Relaxed structures from a DFT study of an O vacancy holding one H in amorphous InGaZnO4 of low density (4.75 g/cm³)

They can include metastable forms and reference structures, such as a clean host or a free molecule. Learned potentials proposed many of the starting structures, and made any amorphous part.

A periodic cell (Ga24HIn24O95Zn24, charge -1), relaxed in HSE06:
168
Lattice="13.8357 0 0 0 13.8357 0 0 0 13.8357" pbc="T T T"
O 7.056 5.384 0.199
O 8.631 8.558 0.161
O 5.296 11.387 0.228
O 13.29 10.28 0.259
In 2.831 7.285 0.35
O 11.778 7.934 0.586
O 3.013 9.454 0.633
Zn 1.387 10.559 0.591
O 10.24 11.256 0.657
O 0.842 7.438 0.78
Zn 8.721 4.604 0.878
Ga 8.697 10.242 0.998
O 9.851 6.087 1.27
Zn 5.935 6.303 1.328
In 11.567 9.844 1.369
O 8.794 2.806 1.536
Zn 8.032 13.327 1.609
O 13.269 5.363 1.772
O 4.142 6.629 1.821
O 7.597 11.362 1.922
Ga 5.779 11.705 1.962
Zn 11.611 6.303 2.073
Zn 8.826 7.548 2.106
O 6.075 13.51 2.155
O 9.66 9.301 2.482
Zn 0.665 6.657 2.611
O 1.295 10.842 2.578
O 7.127 6.953 2.666
O 8.781 0.338 3.199
Ga 8.475 2.194 3.174
O 4.141 4.037 3.241
O 4.635 11.137 3.226
O 12.123 10.376 3.289
O 6.661 2.217 3.467
Ga 3.819 5.784 3.478
Ga 0.031 9.986 3.603
Ga 2.845 10.947 3.559
Ga 6.013 0.496 3.753
O 0.232 8.172 3.791
O 11.129 6.94 3.863
O 2.12 6.263 4.072
Ga 5.144 3.01 4.274
O 4.484 1.239 4.4
Ga 6.705 6.965 4.431
O 3.118 9.35 4.444
In 10.377 9.92 4.394
Zn 13.086 3.691 4.479
O 9.138 3.026 4.709
O 5.036 6.254 4.825
O 2.425 12.298 4.788
Ga 8.668 13.194 4.762
Zn 12.665 7.259 4.878
O 6.463 8.704 4.874
Zn 4.916 9.82 4.881
O 8.875 11.386 4.862
O 12.444 2.018 5.192
O 8.106 5.937 5.157
O 6.885 13.53 5.221
Zn 0.965 5.111 5.338
Zn 3.293 0.1 5.36
Zn 9.937 6.645 5.397
In 1.84 8.073 5.431
O 0.399 10.248 5.423
O 1.738 1.322 5.566
Ga 7.986 4.168 5.623
Zn 10.521 2.051 5.712
O 6.179 3.773 5.689
O 9.303 8.658 5.673
O 13.411 13.123 5.67
O 9.997 0.138 5.761
H 3.718 3.393 5.887
In 7.651 9.997 5.899
Ga 1.014 11.932 5.874
Ga 13.821 1.091 5.967
O 0.281 6.787 6.186
O 11.282 10.76 6.18
O 5.854 10.978 6.205
In 11.468 12.73 6.357
O 11.752 8.147 6.543
Ga 2.473 2.669 6.585
In 5.018 5.193 6.738
O 11.048 5.516 6.704
Ga 5.991 12.72 6.697
Zn 12.842 9.767 6.765
O 1.206 3.933 6.915
O 4.4 13.533 6.973
O 3.144 5.849 7.269
O 2.601 8.827 7.25
O 8.507 4.128 7.413
O 10.691 2.595 7.602
In 12.59 6.629 7.706
In 10.053 8.798 7.711
O 1.271 11.857 7.666
O 5.691 6.934 7.771
O 13.803 1.168 7.865
Ga 10.338 4.366 7.933
O 8.007 9.678 7.987
O 3.01 1.853 8.138
Zn 11.994 1.516 8.213
O 7.127 12.797 8.173
In 3.744 7.551 8.346
O 11.703 13.387 8.333
O 8.966 7.154 8.402
O 13.565 9.279 8.45
Zn 1.545 9.997 8.394
O 5.294 3.845 8.48
In 1.701 5.074 8.63
In 7.267 3.552 8.903
In 7.079 7.929 8.89
In 0.28 13.218 8.887
In 3.628 13.73 8.871
O 13.591 5.479 9.087
O 10.83 10.176 9.139
Zn 7.929 11.164 9.159
Ga 3.941 2.897 9.318
O 3.849 11.631 9.311
O 11.681 7.517 9.473
Ga 7.698 13.719 9.643
O 10.696 4.835 9.666
O 7.455 1.69 9.784
O 2.456 6.752 9.839
Ga 12.34 9.235 9.815
O 4.967 8.53 9.89
In 11.117 12.12 9.873
O 2.746 3.999 10.115
Ga 4.884 10.394 10.097
O 9.057 12.56 10.11
O 1.967 13.45 10.084
O 4.58 1.422 10.237
O 13.236 11.905 10.175
In 9.29 6.322 10.275
O 1.881 9.673 10.321
O 7.707 4.887 10.361
O 6.628 10.7 10.503
In 12.444 6 10.755
O 7.705 7.731 10.876
Ga 1.74 7.972 11.019
In 2.341 11.614 11.019
Ga 6.121 1.472 11.205
O 6.595 13.534 11.216
Zn 3.146 5.186 11.573
Ga 4.963 7.578 11.58
O 12.472 9.548 11.588
O 5.055 5.765 11.667
O 0.207 7.216 11.798
O 4.232 10.913 11.811
O 10.518 6.392 11.938
O 11.356 12.547 11.929
In 6.844 4.636 12.194
O 3.213 7.931 12.2
In 13.121 11.417 12.26
In 6.318 11.827 12.291
O 12.645 4.688 12.393
Zn 7.629 8.954 12.352
O 6.558 2.574 12.529
Zn 10.767 4.435 12.524
O 1.288 11.692 12.773
O 9.107 3.743 12.855
O 5.691 8.682 12.879
O 8.088 10.941 12.892
In 9.599 12.411 12.871
Zn 13.205 8.443 13.148
O 2.24 5.394 13.233
Ga 4.361 9.906 13.391
Zn 10.135 7.347 13.538
Zn 8.368 2.059 13.561
O 8.542 0.121 13.697
In 0.223 5.562 13.66

A periodic cell (Ga24HIn24O95Zn24, charge +1), relaxed in r2SCAN:
168
Lattice="13.8357 0 0 0 13.8357 0 0 0 13.8357" pbc="T T T"
O 7.117 5.463 0.148
O 8.661 8.609 0.122
O 5.34 11.386 0.224
O 13.333 10.236 0.28
In 2.888 7.263 0.37
O 11.808 7.909 0.592
Zn 1.442 10.484 0.582
O 3.106 9.418 0.682
O 10.267 11.31 0.67
O 0.887 7.471 0.76
Zn 8.741 4.645 0.875
Ga 8.696 10.313 0.957
O 9.855 6.127 1.262
Zn 5.943 6.291 1.269
In 11.566 9.84 1.335
O 8.723 2.856 1.531
Zn 8.039 13.387 1.603
O 13.332 5.386 1.785
O 4.152 6.41 1.843
Zn 11.645 6.268 1.987
Zn 8.77 7.605 1.968
O 7.625 11.421 1.95
Ga 5.796 11.756 1.954
O 6.073 13.577 2.109
O 9.662 9.311 2.449
O 1.288 10.875 2.548
Zn 0.665 6.713 2.594
O 7.11 6.995 2.602
O 8.74 0.421 3.209
Ga 8.41 2.269 3.178
O 4.625 11.297 3.247
O 12.108 10.486 3.251
O 6.565 2.295 3.433
Ga 13.833 10.012 3.538
Ga 2.832 11.056 3.53
Ga 3.807 5.825 3.578
Ga 5.953 0.524 3.719
O 0.149 8.195 3.746
O 11.238 6.756 3.842
O 2.116 6.393 4.066
O 3.762 4.096 4.188
In 10.347 10.058 4.313
Ga 5.144 2.993 4.426
Ga 6.693 7.099 4.361
O 3.112 9.444 4.393
O 4.453 1.254 4.465
O 9.105 3.05 4.735
H 0.104 4.465 4.651
O 6.469 8.85 4.733
O 5.071 6.383 4.822
O 2.361 12.376 4.796
Ga 8.619 13.278 4.763
Zn 12.703 7.165 4.912
Zn 4.889 9.919 4.855
O 8.889 11.484 4.894
Zn 9.765 6.918 4.955
O 8.08 6.039 5.118
O 6.836 13.592 5.207
Zn 3.236 0.177 5.448
In 1.778 8.214 5.364
O 0.368 10.187 5.396
O 13.297 13.004 5.541
O 1.621 1.34 5.622
O 12.363 2.121 5.646
Ga 8.047 4.277 5.642
Zn 1.509 5.21 5.591
O 9.273 8.738 5.55
Ga 13.7 0.928 5.654
O 9.965 0.144 5.81
O 6.25 3.798 5.757
Zn 12.945 4.013 5.841
Zn 10.34 2.054 5.87
In 7.622 10.082 5.876
Ga 0.979 11.872 5.856
O 0.347 6.809 6.193
O 11.25 10.663 6.213
O 5.807 11.02 6.212
In 11.367 12.645 6.399
O 11.682 7.997 6.51
In 5.027 5.239 6.673
Zn 12.813 9.648 6.725
Ga 5.957 12.767 6.688
O 11.692 5.039 6.865
O 4.361 13.558 7.005
O 1 3.917 7.112
O 3.053 5.766 7.122
O 2.579 8.867 7.208
Ga 1.587 2.22 7.266
O 8.685 4.224 7.386
In 10.033 8.814 7.628
O 1.154 11.737 7.645
O 5.669 6.969 7.699
O 0.127 1.134 7.84
O 10.569 2.412 7.814
In 12.745 6.739 7.815
O 8.011 9.7 7.941
Ga 10.512 4.245 8.045
Zn 12.11 1.5 8.057
O 7.123 12.817 8.139
O 3.062 1.848 8.176
O 8.968 7.135 8.28
In 3.753 7.6 8.26
O 11.888 13.352 8.309
O 5.337 3.894 8.423
O 13.505 9.038 8.417
Zn 1.452 9.904 8.402
In 7.352 3.619 8.829
In 1.767 5.118 8.752
In 7.094 7.919 8.863
In 0.272 13.108 8.917
In 3.713 13.708 8.959
O 10.839 10.167 9.1
Zn 7.953 11.182 9.129
O 13.689 5.574 9.228
Ga 4.038 2.933 9.302
O 3.886 11.605 9.308
O 11.581 7.478 9.525
Ga 7.746 13.768 9.574
O 7.494 1.744 9.724
O 10.76 4.811 9.747
O 2.554 6.8 9.787
Ga 12.286 9.197 9.844
O 5.018 8.522 9.857
In 11.142 12.104 9.866
O 9.101 12.59 10.013
Ga 4.955 10.385 10.091
O 1.971 13.406 10.074
O 4.642 1.443 10.218
O 2.834 3.991 10.159
In 9.404 6.413 10.2
O 13.251 11.719 10.156
O 7.761 4.991 10.266
O 1.853 9.629 10.293
O 6.696 10.706 10.51
In 12.455 6.003 10.841
O 7.82 7.8 10.821
Ga 1.776 7.938 11.026
In 2.374 11.55 11.011
Ga 6.2 1.511 11.174
O 6.655 13.564 11.163
O 5.122 5.755 11.644
Ga 4.989 7.569 11.557
O 12.447 9.462 11.624
Zn 3.269 5.101 11.673
O 0.267 7.173 11.828
O 4.278 10.885 11.804
O 11.407 12.54 11.912
O 10.532 6.387 11.959
In 6.983 4.676 12.136
O 3.248 7.921 12.201
Zn 7.67 9.006 12.293
In 13.141 11.342 12.271
In 6.353 11.877 12.282
O 6.59 2.618 12.507
Zn 10.767 4.436 12.538
O 12.648 4.664 12.459
O 9.088 3.775 12.838
O 1.327 11.6 12.768
O 5.748 8.661 12.857
O 8.126 10.988 12.899
In 9.649 12.476 12.88
Zn 13.278 8.398 13.191
O 2.314 5.361 13.276
Ga 4.426 9.888 13.392
Zn 10.162 7.386 13.506
Zn 8.339 2.094 13.555
O 8.536 0.164 13.691
In 0.275 5.537 13.672

A periodic cell (Ga24HIn24O95Zn24, charge +1), relaxed in HSE06:
168
Lattice="13.8357 0 0 0 13.8357 0 0 0 13.8357" pbc="T T T"
O 8.663 8.611 0.118
O 7.096 5.419 0.172
O 5.352 11.393 0.202
O 13.323 10.25 0.26
In 2.864 7.268 0.355
O 11.807 7.923 0.597
O 3.074 9.428 0.622
Zn 1.431 10.538 0.574
O 10.271 11.302 0.692
O 0.879 7.434 0.764
Zn 8.748 4.636 0.876
Ga 8.701 10.304 0.96
O 9.85 6.13 1.265
Zn 5.941 6.297 1.282
In 11.574 9.841 1.335
O 8.769 2.852 1.55
Zn 8.047 13.375 1.625
O 13.32 5.373 1.795
O 4.142 6.472 1.826
O 7.613 11.406 1.932
Ga 5.791 11.759 1.937
Zn 11.63 6.25 2.017
Zn 8.759 7.607 1.963
O 6.08 13.568 2.127
O 9.661 9.313 2.453
Zn 0.665 6.7 2.604
O 7.099 7.012 2.617
O 1.281 10.879 2.551
O 8.755 0.411 3.227
Ga 8.436 2.259 3.186
O 12.105 10.457 3.247
O 4.61 11.262 3.203
O 6.595 2.288 3.423
Ga 3.8 5.823 3.542
Ga 13.834 10.01 3.543
Ga 2.822 11.068 3.532
Ga 5.972 0.534 3.725
O 0.153 8.194 3.757
O 3.787 4.056 3.935
O 11.231 6.725 3.874
O 2.126 6.394 4.088
In 10.336 10.073 4.306
Ga 5.151 3.011 4.357
Ga 6.674 7.067 4.373
O 3.094 9.469 4.409
O 4.474 1.267 4.458
H 0.088 4.504 4.661
O 9.099 3.041 4.752
O 5.059 6.329 4.822
O 6.445 8.803 4.799
Zn 4.893 9.92 4.831
O 2.354 12.395 4.784
Ga 8.621 13.269 4.778
Zn 12.694 7.187 4.927
O 8.865 11.47 4.88
Zn 9.754 6.914 4.983
O 8.071 6.016 5.121
O 6.845 13.604 5.215
Zn 3.234 0.208 5.432
In 1.779 8.22 5.362
O 0.364 10.203 5.392
O 13.305 13.027 5.54
Ga 13.701 0.949 5.644
O 1.615 1.361 5.64
O 12.365 2.13 5.609
Zn 1.486 5.234 5.62
O 9.285 8.749 5.554
O 6.219 3.805 5.729
Ga 8.028 4.257 5.652
O 9.973 0.123 5.819
Zn 12.917 4.016 5.845
Ga 0.979 11.884 5.847
Zn 10.351 2.037 5.869
In 7.615 10.068 5.869
O 0.349 6.835 6.21
O 11.258 10.688 6.181
O 5.823 11.041 6.172
In 11.393 12.654 6.395
O 11.682 8.007 6.538
In 5.053 5.237 6.706
Zn 12.806 9.663 6.732
Ga 5.943 12.777 6.678
O 11.685 5.055 6.884
O 4.343 13.556 7.001
O 1.011 3.922 7.136
O 3.081 5.738 7.144
O 2.588 8.854 7.201
Ga 1.577 2.222 7.29
O 8.667 4.21 7.399
In 10.026 8.815 7.629
O 1.139 11.742 7.635
O 5.675 6.962 7.727
O 0.116 1.137 7.85
O 10.588 2.426 7.807
In 12.752 6.742 7.824
O 8 9.693 7.929
Zn 12.095 1.478 8.108
Ga 10.506 4.249 8.05
O 7.075 12.833 8.149
O 3.051 1.849 8.199
In 3.756 7.592 8.249
O 8.977 7.147 8.302
O 11.886 13.342 8.306
O 5.364 3.872 8.43
O 13.51 9.056 8.419
Zn 1.466 9.903 8.399
In 1.774 5.118 8.771
In 7.367 3.619 8.866
In 7.103 7.923 8.866
In 0.279 13.108 8.912
In 3.714 13.707 8.954
O 10.852 10.162 9.078
Zn 7.916 11.194 9.1
O 13.695 5.574 9.228
Ga 4.05 2.926 9.305
O 3.893 11.617 9.322
O 11.609 7.47 9.534
Ga 7.751 13.772 9.564
O 7.5 1.742 9.731
O 2.524 6.833 9.742
O 10.748 4.808 9.754
Ga 12.289 9.194 9.835
O 5.009 8.52 9.859
In 11.134 12.095 9.86
O 9.11 12.591 9.924
Ga 4.94 10.38 10.101
O 1.975 13.401 10.058
O 4.656 1.431 10.214
O 2.865 4.006 10.163
In 9.403 6.406 10.212
O 13.233 11.765 10.16
O 7.769 4.978 10.304
O 1.856 9.651 10.304
O 6.682 10.709 10.503
In 12.477 6.011 10.844
O 7.833 7.807 10.808
Ga 1.771 7.947 11.009
In 2.376 11.567 11.019
Ga 6.207 1.495 11.179
O 6.694 13.562 11.178
Ga 4.972 7.558 11.551
O 12.451 9.486 11.607
Zn 3.287 5.055 11.728
O 5.128 5.747 11.667
O 0.267 7.194 11.82
O 4.268 10.891 11.803
O 11.381 12.524 11.905
O 10.543 6.384 11.953
In 6.977 4.655 12.161
O 3.233 7.869 12.186
Zn 7.664 8.997 12.296
In 13.135 11.355 12.256
In 6.372 11.868 12.268
O 12.667 4.669 12.448
O 6.594 2.605 12.507
Zn 10.776 4.424 12.493
O 9.102 3.766 12.846
O 5.731 8.665 12.838
O 1.306 11.648 12.753
O 8.145 11.002 12.891
In 9.668 12.476 12.927
Zn 13.269 8.404 13.183
O 2.297 5.337 13.302
Ga 4.427 9.901 13.386
Zn 10.175 7.374 13.514
Zn 8.368 2.09 13.574
O 8.576 0.163 13.723
In 0.271 5.505 13.698

A periodic cell (Ga24HIn24O95Zn24, charge +1), relaxed in r2SCAN:
168
Lattice="13.8357 0 0 0 13.8357 0 0 0 13.8357" pbc="T T T"
O 7.108 5.514 0.146
O 8.608 8.591 0.144
O 5.309 11.392 0.241
In 2.808 7.302 0.32
O 13.302 10.23 0.258
O 11.762 7.902 0.59
O 3.031 9.442 0.636
Zn 1.394 10.531 0.557
O 10.237 11.294 0.611
O 0.81 7.462 0.739
Zn 8.691 4.637 0.905
Ga 8.672 10.312 0.942
Zn 5.978 6.499 1.184
O 9.796 6.129 1.309
In 11.537 9.846 1.317
O 8.611 2.853 1.561
Zn 8.048 13.383 1.604
O 4.168 6.601 1.747
O 13.288 5.373 1.803
Zn 11.606 6.275 1.978
Zn 8.746 7.63 2.014
O 7.619 11.414 1.951
Ga 5.796 11.757 1.967
O 6.078 13.574 2.118
H 3.998 3.53 2.481
O 9.651 9.336 2.457
O 1.286 10.86 2.537
Zn 0.619 6.716 2.579
O 7.035 7.142 2.638
O 8.712 0.422 3.215
Ga 8.379 2.274 3.231
O 12.1 10.493 3.227
O 4.642 11.214 3.244
O 4.208 4.019 3.285
Ga 3.831 5.887 3.401
Ga 13.817 10.032 3.529
Ga 2.847 10.971 3.494
O 6.568 2.295 3.631
Ga 5.99 0.526 3.732
O 11.21 6.814 3.822
O 0.17 8.204 3.752
O 2.119 6.225 3.979
O 4.392 1.171 4.348
O 3.128 9.335 4.332
In 10.337 10.109 4.316
Ga 6.606 7.021 4.401
Ga 5.041 2.923 4.656
O 9.171 3.069 4.741
O 5.01 6.155 4.782
O 2.417 12.233 4.821
Ga 8.639 13.3 4.788
Zn 9.688 6.935 4.864
Zn 12.651 7.218 4.912
Zn 4.852 9.901 4.93
O 8.841 11.487 4.894
O 6.35 8.704 4.995
O 8.053 5.999 5.078
O 6.852 13.601 5.246
Zn 3.273 0.027 5.39
In 1.707 8.32 5.389
O 0.35 10.217 5.394
O 9.276 8.749 5.542
O 1.809 1.33 5.617
O 10.044 0.2 5.727
O 12.536 2.214 5.706
Ga 8.069 4.244 5.656
Zn 1.744 5.423 5.705
O 13.437 13.168 5.679
Zn 10.525 2.105 5.799
O 6.278 3.78 5.849
In 7.599 10.062 5.879
Ga 0.982 11.907 5.881
Ga 0.097 1.091 6.115
O 0.341 6.798 6.129
O 11.283 10.758 6.155
O 5.801 11.036 6.219
In 11.479 12.746 6.335
Ga 2.766 2.742 6.403
Zn 13.082 3.851 6.543
O 11.707 8.045 6.521
Ga 5.98 12.776 6.721
O 1.166 3.927 6.817
In 5.022 5.156 6.799
Zn 12.777 9.729 6.768
O 11.718 5.095 6.936
O 4.39 13.593 7.004
O 3.064 5.803 7.208
O 2.574 8.905 7.207
O 8.678 4.279 7.417
In 10.007 8.768 7.622
O 5.634 6.948 7.721
O 1.151 11.751 7.676
O 10.569 2.463 7.784
In 12.804 6.805 7.827
O 7.999 9.673 7.948
O 0.004 1.159 8.017
O 3.032 1.992 8.102
Ga 10.486 4.285 8.07
Zn 11.991 1.441 8.234
O 7.166 12.795 8.158
O 8.96 7.114 8.327
In 3.714 7.61 8.287
O 11.744 13.312 8.334
O 13.524 9.016 8.408
Zn 1.46 9.949 8.428
O 5.368 3.911 8.565
In 1.755 4.99 8.761
In 7.386 3.587 8.863
In 7.066 7.901 8.866
In 0.228 13.139 8.94
In 3.587 13.789 8.89
O 13.643 5.404 9.129
O 10.842 10.103 9.075
Zn 7.924 11.149 9.146
Ga 4.016 2.921 9.334
O 3.842 11.641 9.311
O 11.633 7.438 9.536
Ga 7.728 13.73 9.629
O 2.416 6.797 9.715
O 7.48 1.711 9.753
O 10.728 4.785 9.799
Ga 12.298 9.171 9.845
O 4.972 8.524 9.867
In 11.099 12.041 9.855
Ga 4.901 10.4 10.074
O 13.227 11.685 10.127
O 9.054 12.529 10.133
O 1.935 13.434 10.096
O 4.587 1.417 10.238
O 2.834 3.995 10.223
O 7.763 4.965 10.307
In 9.365 6.398 10.252
O 1.829 9.638 10.314
O 6.644 10.691 10.506
In 12.447 5.914 10.801
O 7.755 7.785 10.84
Ga 1.717 7.924 10.991
In 2.355 11.581 11.01
Ga 6.149 1.501 11.181
O 6.623 13.559 11.196
Ga 4.959 7.564 11.562
O 12.432 9.454 11.62
Zn 3.246 5.09 11.741
O 5.093 5.751 11.673
O 0.22 7.128 11.8
O 4.25 10.88 11.809
O 11.381 12.524 11.889
O 10.517 6.379 11.981
In 6.945 4.665 12.16
O 3.193 7.86 12.154
Zn 7.618 8.995 12.31
In 13.113 11.347 12.252
In 6.303 11.865 12.282
O 6.544 2.609 12.518
Zn 10.725 4.423 12.54
O 12.616 4.622 12.457
O 1.288 11.647 12.758
In 9.591 12.456 12.81
O 9.052 3.763 12.877
O 5.69 8.63 12.906
O 8.07 10.959 12.894
Zn 13.222 8.378 13.168
O 2.271 5.33 13.339
Ga 4.397 9.905 13.409
Zn 10.102 7.365 13.528
Zn 8.298 2.076 13.578
O 8.523 0.149 13.682
In 0.221 5.517 13.674

A periodic cell (Ga24HIn24O95Zn24, charge +1), relaxed in HSE06:
168
Lattice="13.8357 0 0 0 13.8357 0 0 0 13.8357" pbc="T T T"
O 8.616 8.601 0.132
O 7.088 5.464 0.16
O 13.294 10.243 0.239
O 5.319 11.398 0.219
In 2.799 7.294 0.309
O 11.765 7.916 0.592
O 3.013 9.438 0.585
Zn 1.388 10.566 0.55
O 10.24 11.291 0.642
O 0.817 7.428 0.742
Zn 8.703 4.63 0.899
Ga 8.674 10.308 0.947
Zn 5.967 6.44 1.218
O 9.798 6.133 1.301
In 11.543 9.846 1.312
O 8.636 2.852 1.579
Zn 8.046 13.378 1.625
O 4.148 6.589 1.741
O 13.282 5.363 1.803
O 7.604 11.407 1.935
Zn 11.596 6.255 2.004
Zn 8.735 7.631 1.994
Ga 5.786 11.762 1.951
O 6.073 13.57 2.133
H 3.917 3.499 2.516
O 9.645 9.336 2.46
O 1.28 10.857 2.538
Zn 0.629 6.701 2.585
O 7.04 7.113 2.643
O 8.706 0.423 3.233
Ga 8.388 2.277 3.243
O 12.095 10.461 3.22
O 4.622 11.187 3.202
O 4.215 4.014 3.271
Ga 3.822 5.877 3.4
Ga 13.815 10.025 3.528
Ga 2.833 10.982 3.503
O 6.578 2.3 3.634
Ga 5.995 0.539 3.736
O 0.176 8.201 3.761
O 11.213 6.769 3.853
O 2.117 6.202 3.977
In 10.325 10.128 4.305
O 4.402 1.187 4.353
Ga 6.612 7.002 4.402
O 3.111 9.356 4.354
Ga 5.049 2.936 4.649
O 9.169 3.073 4.753
O 5.013 6.143 4.771
O 2.397 12.254 4.809
Ga 8.634 13.3 4.803
Zn 9.7 6.94 4.903
Zn 12.652 7.234 4.923
Zn 4.873 9.892 4.88
O 8.828 11.485 4.892
O 6.368 8.693 4.98
O 8.06 5.998 5.093
O 6.849 13.608 5.248
Zn 3.258 0.052 5.383
In 1.694 8.351 5.409
O 0.346 10.226 5.389
O 1.799 1.353 5.625
O 9.293 8.766 5.551
O 10.048 0.194 5.727
O 12.548 2.23 5.68
Ga 8.072 4.245 5.673
Zn 1.752 5.44 5.723
O 13.43 13.18 5.673
Zn 10.541 2.103 5.791
O 6.278 3.795 5.843
In 7.6 10.051 5.875
Ga 0.97 11.918 5.873
Ga 0.087 1.1 6.112
O 0.353 6.824 6.144
O 11.296 10.783 6.115
O 5.816 11.038 6.178
In 11.484 12.755 6.332
Ga 2.756 2.757 6.418
Zn 13.081 3.854 6.539
O 11.705 8.049 6.542
Ga 5.963 12.77 6.706
O 1.166 3.945 6.84
In 5.019 5.146 6.805
Zn 12.761 9.742 6.773
O 11.729 5.106 6.961
O 4.367 13.566 6.998
O 3.077 5.802 7.224
O 2.579 8.901 7.217
O 8.679 4.266 7.436
In 10.001 8.762 7.631
O 5.635 6.935 7.736
O 1.125 11.752 7.666
O 10.6 2.48 7.773
In 12.814 6.814 7.833
O 7.986 9.658 7.938
O 13.815 1.141 8.011
O 3.047 1.984 8.104
Ga 10.495 4.289 8.08
O 7.122 12.8 8.156
Zn 11.964 1.406 8.277
O 8.968 7.118 8.345
In 3.721 7.609 8.28
O 11.72 13.296 8.327
O 13.523 9.033 8.407
Zn 1.465 9.953 8.435
O 5.383 3.898 8.562
In 1.759 5.009 8.774
In 7.39 3.589 8.881
In 7.072 7.892 8.86
In 0.243 13.144 8.937
In 3.6 13.788 8.89
O 13.657 5.43 9.139
O 10.853 10.104 9.052
Zn 7.895 11.153 9.122
Ga 4.022 2.917 9.33
O 3.849 11.649 9.324
O 11.653 7.437 9.538
Ga 7.728 13.731 9.61
O 7.477 1.708 9.743
O 2.403 6.829 9.688
O 10.728 4.787 9.809
Ga 12.296 9.171 9.837
O 4.964 8.523 9.866
In 11.089 12.036 9.852
Ga 4.89 10.396 10.084
O 13.209 11.739 10.133
O 9.056 12.529 10.054
O 1.947 13.429 10.08
O 4.596 1.413 10.235
O 2.852 4.009 10.211
O 7.771 4.944 10.336
In 9.357 6.385 10.261
O 1.827 9.66 10.331
O 6.634 10.692 10.504
In 12.463 5.929 10.803
O 7.764 7.788 10.821
Ga 1.718 7.935 10.983
In 2.362 11.599 11.019
Ga 6.157 1.487 11.177
O 6.649 13.555 11.199
Ga 4.949 7.556 11.554
O 12.434 9.482 11.601
O 5.101 5.746 11.685
Zn 3.26 5.058 11.771
O 0.22 7.155 11.793
O 4.244 10.892 11.808
O 11.357 12.507 11.887
O 10.52 6.379 11.971
O 3.186 7.815 12.146
In 6.936 4.642 12.174
In 13.112 11.361 12.239
Zn 7.617 8.992 12.304
In 6.322 11.859 12.268
O 12.636 4.635 12.442
O 6.549 2.596 12.51
Zn 10.736 4.41 12.492
O 1.274 11.684 12.746
O 9.072 3.75 12.882
O 5.681 8.646 12.872
O 8.09 10.979 12.888
In 9.615 12.461 12.865
Zn 13.216 8.387 13.157
O 2.26 5.308 13.35
Ga 4.399 9.915 13.399
Zn 10.121 7.358 13.53
Zn 8.323 2.075 13.594
O 8.557 0.15 13.712
In 0.223 5.492 13.692
